Relaxed structures: amorphous Sb60Te29S11

A learned potential made each cell by melting and quenching, and DFT then relaxed it at 0 K.

A cell of the glass, with its volume free (11 S, 60 Sb and 29 Te atoms), relaxed in r2SCAN+rVV10:
100
Lattice="14.9274 0 0 0 14.9274 0 0 0 14.9274" pbc="T T T"
Sb 5.093 8.979 0.085
Sb 11.758 10.634 0.058
Sb 2.734 0.537 0.348
Sb 1.034 11.761 0.325
Te 12.401 3.064 0.518
Sb 8.654 2.505 1.254
Te 11.602 13.133 1.412
Te 12.381 6.947 1.48
Te 14.082 9.923 1.59
Sb 3.011 7.862 1.749
Sb 10.129 8.776 1.766
Sb 6.989 10.012 2.039
Sb 5.551 12.522 2.035
Te 5.883 2.263 2.086
Te 8.979 5.089 2.271
Te 2.08 3.379 2.351
Te 7.984 13.929 2.43
Te 2.79 10.513 2.849
Sb 11.936 4.292 3.011
Te 14.874 14.794 3.024
Sb 5.128 6.43 3.128
Te 11.084 1.433 3.683
Sb 2.543 13.969 3.819
Sb 13.7 11.674 3.93
Sb 14.791 3.872 4.109
Sb 3.476 1.828 4.284
Sb 0.348 6.732 4.269
Sb 5.906 8.868 4.445
Te 11.682 9.812 4.72
Sb 7.511 5.333 5.163
Sb 1.003 10.304 5.24
Te 6.894 2.459 5.304
Sb 8.146 11.834 5.279
Sb 13.372 0.729 5.38
Sb 3.816 5.178 5.424
Sb 12.648 7.184 5.374
Te 8.446 8.19 5.429
Te 6.064 13.783 5.439
S 10.064 13.38 5.48
Sb 9.571 1.739 6.225
Sb 1.324 2.02 6.249
S 13.363 13.346 6.298
Sb 10.022 4.622 6.437
Sb 1.902 12.825 6.436
Sb 4.283 11.241 6.678
Sb 1.797 6.756 6.755
Sb 11.272 12.316 7.325
Te 13.233 4.401 7.39
Te 5.604 6.003 7.417
Te 3.561 0.771 7.851
S 10.906 8.045 8.049
Te 14.295 10.401 8.026
Sb 1.083 4.251 8.094
Sb 11.999 1.856 8.2
Sb 13.328 7.646 8.186
Sb 8.209 11.562 8.199
Sb 6.285 2.775 8.34
Sb 5.718 13.082 8.315
S 7.9 0.823 8.414
Te 8.666 4.71 8.881
Sb 7.386 8.938 8.923
S 11.065 14.203 9.04
Sb 3.679 9.668 9.109
Te 14.68 0.91 9.579
Sb 2.265 14.59 10.121
Sb 1.162 10.527 10.249
Sb 9.824 8.071 10.26
Sb 10.57 3.2 10.352
Sb 13.071 13.64 10.431
S 4.855 11.374 10.527
Sb 8.449 1.226 10.825
S 6.486 2.677 10.897
Sb 0.983 7.7 10.891
Te 10.999 10.58 11.016
Sb 1.91 4.575 11.278
Te 5.934 6.372 11.597
Sb 6.706 9.998 11.558
Sb 8.734 12.116 11.57
Sb 2.999 1.898 11.792
Te 12.483 6.127 12.052
Sb 3.621 8.002 12.265
Te 11.677 0.139 12.441
Sb 14.353 4.118 12.882
Sb 14.624 8.322 13.41
S 14.283 12.472 13.411
Te 3.036 13.278 13.401
Te 6.516 14.767 13.351
Te 8.517 3.399 13.503
S 1.264 1.554 13.552
Sb 3.148 5.582 13.788
S 1.734 9.858 13.841
Te 8.966 7.956 14.025
S 8.816 11.805 14.109
Sb 5.551 12.174 14.063
Sb 5.014 2.105 14.338
Sb 10.769 5.399 14.403
Sb 6.506 6.439 14.428
Sb 13.513 14.485 14.531
Sb 9.181 14.15 14.8
Sb 0.517 5.946 14.893

A cell of the glass, with its volume free (11 S, 60 Sb and 29 Te atoms), relaxed in r2SCAN+rVV10:
100
Lattice="14.7901 0 0 0 14.7901 0 0 0 14.7901" pbc="T T T"
Te 8.283 12.748 0.032
Sb 7.359 4.844 0.051
Sb 13.994 1.187 0.28
Te 2.44 14.204 0.266
Sb 13.254 8.718 0.524
Sb 9.801 2.247 0.569
Sb 3.839 3.044 0.932
Te 1.646 8.699 1.324
Te 12.298 11.249 1.328
Te 10.221 5.796 1.479
Sb 8.438 9.56 1.585
Te 11.381 0.169 1.687
Sb 4.615 0.375 1.845
Sb 14.04 4.755 1.855
Sb 5.901 6.409 2.125
Te 7.748 1.298 2.484
S 1.932 2.9 2.52
Sb 4.104 9.614 2.738
Te 0.534 11.781 2.837
Sb 12.818 7.17 2.97
Sb 8.415 7.203 3.304
Sb 1.526 5.676 3.375
Te 7.028 11.265 3.433
Sb 11.154 10.094 3.624
Sb 14.392 14.725 3.709
Te 5.508 4.125 3.819
Sb 3.189 12.173 3.803
Sb 9.027 3.441 3.946
Sb 3.366 1.657 4.181
S 0.162 7.719 4.282
Sb 10.839 1.285 4.401
Sb 9.521 12.435 4.381
Te 13.328 2.478 4.759
Te 6.077 14.394 5.005
S 1.635 0.048 5.103
Sb 13.75 10.702 5.071
Sb 3.83 8.388 5.371
Te 11.362 5.338 5.591
Sb 6.65 8.562 5.64
Te 12.713 13.343 5.636
Te 1.559 4.332 5.887
Sb 4.288 5.33 6.15
Sb 3.495 11.361 6.614
Sb 8.254 2.889 6.722
Sb 8.439 0.007 6.941
S 7.055 6.317 6.906
Te 9.498 11.056 6.852
Sb 14.387 6.607 6.97
Sb 10.058 7.404 7.197
Sb 4.229 14.233 7.173
Sb 6.717 10.906 7.486
Te 12.579 8.796 7.552
Te 4.536 2.84 7.717
Sb 10.861 3.676 7.848
Sb 0.881 10.857 7.827
Sb 0.243 14.233 7.937
Sb 1.874 8.159 8.121
S 14.192 1.718 8.28
S 9.947 5.709 9.041
Te 6.422 14.083 8.963
Te 10.452 0.288 9.21
S 4.364 6.385 9.266
Sb 6.852 6.118 9.42
Te 13.811 5.154 9.523
Sb 6.928 3.056 9.715
Sb 3.104 4.295 9.719
S 13.605 12.954 9.673
S 9.419 8.928 9.778
Sb 10.959 10.935 9.828
Sb 6.942 9.334 9.864
Sb 2.314 14.547 10.027
Te 4.052 10.933 10.336
Sb 0.227 1.747 10.628
Sb 12.445 7.354 10.6
Sb 1.245 11.895 10.56
Sb 9.163 13.041 10.695
Sb 1.462 7.109 10.807
Sb 12.835 14.741 11.366
S 14.431 8.594 11.51
Sb 4.797 2.532 11.643
Te 9 3.611 11.728
Sb 5.163 12.731 12.216
Sb 3.504 8.439 12.413
Te 11.638 10.61 12.568
Sb 7.439 11.014 12.67
Te 5.244 5.14 12.813
Te 11.842 5.856 12.945
Sb 8.545 1.102 12.982
Sb 7.899 7.032 13.069
Sb 10.63 13.193 13.235
Te 12.263 2.446 13.268
S 6.215 1.317 13.571
Te 14.352 13.599 13.586
Te 1.785 2.646 13.668
Sb 1.767 10.353 13.696
Sb 0.544 5.226 13.945
Sb 10.503 7.914 14.337
Sb 6.268 8.997 14.458
Sb 3.061 6.528 14.634
Sb 3.996 11.864 14.732

A cell of the glass, with its volume free (11 S, 60 Sb and 29 Te atoms), relaxed in r2SCAN+rVV10:
100
Lattice="14.9391 0 0 0 14.9391 0 0 0 14.9391" pbc="T T T"
Sb 6.239 13.384 0.044
Sb 13.454 4.211 0.066
Sb 7.361 1.075 0.283
S 9.787 0.586 0.42
Sb 10.761 5.305 0.387
Sb 4.71 10.153 0.387
Sb 13.061 1.479 0.834
Te 2.677 3.906 1.124
Sb 2.052 6.731 1.286
Sb 4.848 7.429 1.318
Sb 0.75 11.925 1.318
Sb 11.092 8.126 1.69
Te 8.296 7.676 1.822
Sb 0.769 1.191 1.998
Sb 4.258 14.195 1.997
Sb 10.48 13.795 2.09
Sb 7.831 12.545 2.286
S 6.938 1.674 2.628
Sb 14.391 5.23 2.621
Sb 14.755 9.431 2.56
Sb 3.348 11.525 2.589
Te 10.226 3.997 2.848
Te 14.798 13.732 3.326
Te 11.014 10.41 3.492
Sb 4.371 3.463 3.66
Sb 11.832 6.147 3.814
Te 2.156 8.458 3.826
Sb 14.104 2.666 3.915
Sb 6.899 9.773 3.941
Sb 6.447 14.506 3.907
S 10.166 0.426 4.057
Sb 7.792 5.831 4.076
Te 3.206 1.15 4.865
S 2.629 4.773 4.989
Sb 13.862 10.644 5.015
Te 5.705 7.523 5.249
Sb 9.306 9.712 5.616
Sb 0.384 6.712 5.702
Sb 9.857 13.652 5.764
Sb 9.78 6.857 5.949
Te 5.741 11.663 5.869
Sb 1.202 2.841 5.995
Te 6.514 3.554 6.017
S 13.481 8.395 6.039
Te 1.51 11.119 6.201
Sb 10.137 2.538 6.467
Te 12.544 13.694 6.739
Sb 12.916 1.654 6.813
Te 13.209 4.82 6.759
Sb 4.208 5.352 7.176
S 9.027 0.464 7.337
Sb 4.251 9.641 7.388
Te 1.31 14.748 7.797
Te 1.848 7.007 8.145
Sb 7.729 7.617 8.066
Sb 3.889 13.607 8.145
Sb 5.94 1.863 8.308
S 12 10.243 8.319
Sb 3.38 3.051 8.751
Sb 9.904 4.271 8.773
Sb 6.763 10.282 8.777
Sb 0.404 11.534 8.762
S 9.366 12.424 8.88
Sb 13.996 8.978 9.122
Sb 10.845 14.38 9.257
Sb 14.888 4.252 9.642
Sb 3.139 11.182 9.584
Sb 13.369 1.675 9.685
Te 5.925 6.048 9.66
S 9.502 7.839 9.797
Sb 7.457 3.558 10.142
Sb 10.748 10.863 10.367
Sb 1.456 0.711 10.538
Te 12.767 5.952 10.507
Te 4.371 0.042 10.601
S 12.189 12.911 10.97
Sb 11.198 3.004 11.102
Te 9.232 0.867 11.3
Sb 3.696 4.354 11.348
Te 6.264 9.68 11.518
Te 2.625 8.285 11.707
Te 13.666 9.796 11.848
Sb 8.157 7.519 11.864
Sb 0.641 13.352 12.152
Sb 1.069 3.624 12.328
Te 8.53 12.336 12.482
Sb 3.383 12.429 12.49
Te 5.247 2.534 12.907
Te 13.417 0.961 13.027
Sb 13.339 7.208 12.977
S 10.049 8.533 13.101
Sb 10.945 13.882 13.076
Sb 1.16 6.386 13.243
Te 9.054 4.177 13.395
Te 5.25 6.6 13.578
Sb 2.235 10.067 13.877
Te 2.211 14.595 14.128
Sb 9.246 10.452 14.46
Sb 6.454 4.343 14.748
Te 11.815 11.535 14.826

A cell of the glass, with its volume free (11 S, 60 Sb and 29 Te atoms), relaxed in r2SCAN+rVV10:
100
Lattice="14.8919 0 0 0 14.8919 0 0 0 14.8919" pbc="T T T"
Sb 7.606 9.907 0.041
Te 4.756 10.604 0.145
Sb 4.849 6.981 0.186
Sb 0.271 9.543 0.209
Te 13.718 2.909 0.323
Sb 4.962 4.083 0.354
Te 12.259 13.896 0.455
Te 11.062 10.013 0.617
Te 9.096 1.979 0.695
Sb 7.675 7.022 0.72
Sb 0.494 0.568 0.832
S 14.141 7.4 0.872
S 2.625 1.742 1.015
Te 10.993 5.637 1.262
Sb 8.899 13.983 1.579
Sb 2.483 4.133 1.839
Te 1.922 12.838 1.923
Sb 6.058 14.415 1.961
Sb 12.114 1.34 2.136
Sb 2.423 9.817 2.226
Sb 12.226 7.919 2.372
Te 3.679 7.112 2.733
Sb 9.413 11.173 2.664
S 14.39 0.649 3.149
Sb 6.49 4.494 3.099
Sb 9.095 3.198 3.203
Sb 5.648 11.876 3.276
Sb 13.986 12.467 3.492
Te 9.165 7.831 4.113
Te 0.226 9.824 4.178
Te 4.978 2.479 4.323
Te 14.178 5.991 4.344
Sb 3.324 13.185 4.367
Sb 12.727 3.61 4.509
Sb 8.557 0.598 4.653
Sb 11.205 11.943 4.844
Sb 6.633 6.908 4.933
Te 11.264 14.792 5.088
Sb 1.446 1.515 5.356
Sb 2.856 4.053 5.416
S 4.027 9.517 5.512
Sb 7.408 12.662 5.459
Sb 10.544 4.908 5.928
Te 14.808 13.527 6.038
Sb 2.164 11.077 6.059
S 12.247 8.784 6.157
Sb 9.877 9.29 6.706
Sb 7.973 2.365 6.906
Sb 14.037 2.446 6.872
Sb 12.896 6.541 6.912
Sb 5.509 14.331 6.873
Sb 3.619 7.623 7.101
Te 7.227 5.63 7.403
Sb 6.868 10.365 7.388
S 10.324 2.969 7.547
Te 3.253 2.17 7.593
S 0.278 4.466 7.713
S 1.314 8.387 7.661
Sb 12.951 12.003 7.741
S 9.35 13.515 8.004
Sb 4.569 11.941 8.214
Sb 8.608 7.686 8.812
Sb 7.473 0.247 8.875
Sb 11.995 14.504 8.904
Sb 1.83 13.632 8.98
Te 5.136 8.571 9.314
S 2.997 5.635 9.386
Te 10.853 10.29 9.387
Sb 8.478 11.754 9.509
Sb 14.714 0.766 9.568
Sb 1.572 3.466 9.572
Sb 11.021 6.398 9.74
Sb 1.682 9.582 9.789
Sb 14.744 11.81 10.082
Sb 10.046 3.777 10.523
Te 5.074 1.694 10.589
Te 12.753 3.154 10.803
Te 5.317 12.54 10.984
Te 6.646 4.653 11.233
Sb 0.152 7.595 11.213
Sb 4.227 6.146 11.415
Te 11.776 13.366 11.462
Sb 3.022 14.168 11.606
Te 8.966 0.359 12.132
Te 7.332 9.335 12.166
Te 13.286 9.512 12.197
Sb 10.926 7.85 12.274
Sb 3.946 10.108 12.341
Te 0.282 0.824 12.385
Sb 8.222 6.589 12.741
Te 3.063 3.833 12.848
Te 1.732 11.858 12.897
Sb 12.325 0.904 12.986
Sb 6.558 1.61 13.094
S 9.95 4.265 13.056
Sb 12.107 5.472 13.499
Sb 1.984 7.895 13.462
Sb 8.551 12.958 13.777
Sb 5.766 13.816 14.021
Sb 1.069 5.215 14.362

A cell of the glass, with its volume free (11 S, 60 Sb and 29 Te atoms), relaxed in r2SCAN+rVV10:
100
Lattice="14.7447 0 0 0 14.7447 0 0 0 14.7447" pbc="T T T"
S 0.887 0.651 0.079
Sb 11.355 11.144 0.791
Sb 5.254 0.204 0.934
Te 9.039 1.978 1.004
Sb 11.629 14.051 1.023
Te 13.102 2.406 1.198
Sb 1.293 13.27 1.259
Sb 0.584 5.593 1.379
Te 5.214 8.618 1.414
Te 13.144 8.463 1.574
Te 7.465 13.054 1.603
Sb 10.35 7.558 1.692
Sb 8.863 10.22 1.919
Sb 6.363 2.707 2.005
Te 7.876 5.69 2.041
Sb 4.518 11.345 2.414
Sb 1.746 3.219 2.644
Sb 10.915 3.546 2.567
Sb 4.109 4.857 2.771
Te 1.87 10.559 3.094
Te 13.836 13.794 3.092
Te 3.502 14.376 3.092
Sb 2.721 7.538 3.159
Sb 9.672 14.372 3.199
Sb 13.284 6.202 3.357
Sb 6.818 7.774 3.62
Sb 12.611 11.154 3.806
S 11.452 1.778 4.189
S 6.872 1.768 4.398
S 10.695 12.521 4.632
Sb 14.624 3.543 4.848
Te 10.992 8.64 5.033
Sb 6.309 13.881 4.971
Sb 4.632 6.464 5.101
Te 0.519 7.344 5.065
Sb 4.609 2.279 5.577
Te 5.288 11.111 5.666
Sb 0.462 0.825 5.816
Te 8.254 4.588 5.824
Sb 8.706 10.178 5.803
Sb 2.437 11.639 6.034
Sb 10.42 2.311 6.477
Te 13.763 11.356 6.523
Sb 1.791 4.8 6.635
S 4.79 0.068 6.67
Te 8.505 14.106 6.815
Te 12.055 4.55 7.076
S 7.613 8.316 7.076
Sb 12.979 8.713 7.256
Te 12.827 0.466 7.391
Sb 2.678 9.065 7.377
Sb 9.433 6.663 7.46
Te 2.2 2.088 7.747
Sb 6.296 3.437 7.676
Sb 9.96 11.804 7.916
S 5.011 5.429 8.32
S 2.64 13.021 8.358
Sb 5.184 9.86 8.738
Sb 13.699 2.938 8.753
Te 0.241 5.816 8.781
Te 11.022 9.113 9.297
Sb 0.619 9.509 9.291
Te 9.506 1.724 9.537
Sb 0.576 12.461 9.581
Sb 8.437 5.325 9.882
Sb 6.869 13.922 9.892
Te 8.121 11.33 10.039
Te 4.857 2.041 10.156
Sb 4.461 12.24 10.284
Sb 11.749 13.638 10.683
Sb 4.879 4.915 10.81
Sb 0.705 0.954 10.92
Sb 11.772 2.537 10.968
Te 11.086 5.318 11.016
S 8.103 7.367 11.182
Te 4.805 8.339 11.169
Sb 2.06 5.709 11.321
Sb 12.416 10.836 11.334
Sb 2.186 9.277 11.72
Sb 7.694 2.665 11.913
Sb 3.378 0.464 12.017
Sb 2.092 12.146 12.088
Te 13.924 7.348 12.467
Sb 1.02 3.355 12.702
Sb 7.183 14.6 12.758
Sb 9.964 11.006 12.949
Sb 13.59 14.608 12.911
Sb 9.985 13.891 12.996
Sb 5.789 11.741 13.234
Sb 9.875 3.943 13.493
Sb 8.062 6.362 13.601
Te 14.253 11.911 13.71
Te 5.658 3.702 13.867
Sb 13.46 4.674 13.998
Te 3.196 6.288 13.969
S 10.277 7.488 13.973
Sb 1.127 8.258 14.281
Sb 7.377 9.476 14.258
Sb 3.16 2.102 14.405
S 3.788 11.493 14.668

A cell of the glass, with its volume free (11 S, 60 Sb and 29 Te atoms), relaxed in r2SCAN+rVV10:
100
Lattice="14.9499 0 0 0 14.9499 0 0 0 14.9499" pbc="T T T"
Sb 13.897 14.288 0
Te 14.763 3.083 0.072
Sb 8.196 9.183 0.076
Sb 9.86 13.818 0.083
Sb 4.27 8.254 0.249
Te 11.603 9.905 0.489
Sb 1.127 10.18 0.548
S 8.539 2.47 0.576
Sb 7.393 0.333 0.736
Sb 6.759 4.269 0.961
Sb 11.685 0.853 1.108
S 6.99 11.068 1.144
Sb 13.663 11.609 1.285
Te 11.547 5.212 1.586
Sb 2.35 1.245 1.748
S 5.208 2.522 1.765
S 8.396 7.36 1.905
Sb 3.049 11.929 2.05
Te 0.475 6.414 2.225
Te 4.519 6.282 2.325
Sb 5.205 9.963 2.443
Te -0.001 0.099 2.826
Sb 14.278 3.927 2.826
Sb 10.886 7.893 2.81
Sb 3.934 14.56 3.568
Sb 6.722 7.373 3.8
Sb 11.304 14.735 3.846
S 1.526 2.978 3.9
Sb 9.627 2.318 4.014
Te 13.551 9.019 4.179
Sb 12.941 11.914 4.182
Te 7.548 0.479 4.338
Sb 5.311 2.33 4.276
Te 9.355 10.407 4.496
Te 7.275 4.628 4.633
Sb 0.871 12.041 4.568
Sb 2.777 8.84 4.685
Sb 2.993 4.68 4.931
Sb 0.915 6.718 4.957
Te 10.494 6.195 5.263
Sb 1.6 14.714 5.316
Te 5.485 11.598 5.561
Sb 13.016 1.194 5.768
Sb 9.406 13.235 5.965
Sb 11.863 8.358 6.42
Sb 7.559 9.767 6.549
Te 4.527 7.608 6.573
Sb 10.688 2.716 6.69
Sb 1.359 10.237 6.734
Te 11.842 12.067 7.026
Te 14.059 4.434 7.205
Te 5.145 2.804 7.581
Sb 2.023 4.019 7.569
Sb 3.898 11.08 7.859
Te 9.622 0.408 8.043
Sb 13.91 7.153 8.039
Te 3.426 13.897 8
Sb 7.746 3.844 8.078
Sb 7.91 12.112 8.226
Sb 12.479 14.63 8.238
Sb 2.586 6.691 8.538
Sb 6.762 6.538 8.725
S 14.81 12.589 8.709
Sb 9.91 8.764 9.014
Te 0.611 1.272 9.086
Sb 10.63 4.969 9.726
Sb 14.077 10.412 9.735
Sb 10.265 11.499 9.842
Sb 5.641 1.288 10.024
S 6.103 9.614 10.046
Sb 1.505 13.782 10.128
S 7.651 2.726 10.335
Te 4.617 5.919 10.364
Sb 12.093 7.357 10.384
Sb 11.993 2.522 10.483
Te 0.321 5.193 10.771
Te 1.607 9.628 10.803
Sb 7.865 8.101 10.954
S 3.716 2.393 11.13
Sb 6.357 11.831 11.152
Sb 14.703 2.524 11.486
Sb 8.913 4.773 12.11
Te 12.937 13.99 12.153
Sb 9.642 0.002 12.36
Te 8.831 11.206 12.416
Sb 13.078 11.165 12.384
Te 6.783 0.116 12.811
Sb 1.774 6.426 12.875
Sb 1.055 11.522 12.925
Sb 10.72 2.637 13.088
Te 4.318 11.054 13.076
Te 10.271 7.057 13.289
Sb 4.24 2.346 13.529
S 5.644 4.444 13.697
Sb 12.551 5.431 13.916
Te 14.373 7.666 13.932
S 6.365 7.896 13.985
Te 2.293 14.554 14.206
Sb 2.379 4.305 14.766
Sb 4.65 13.143 14.913
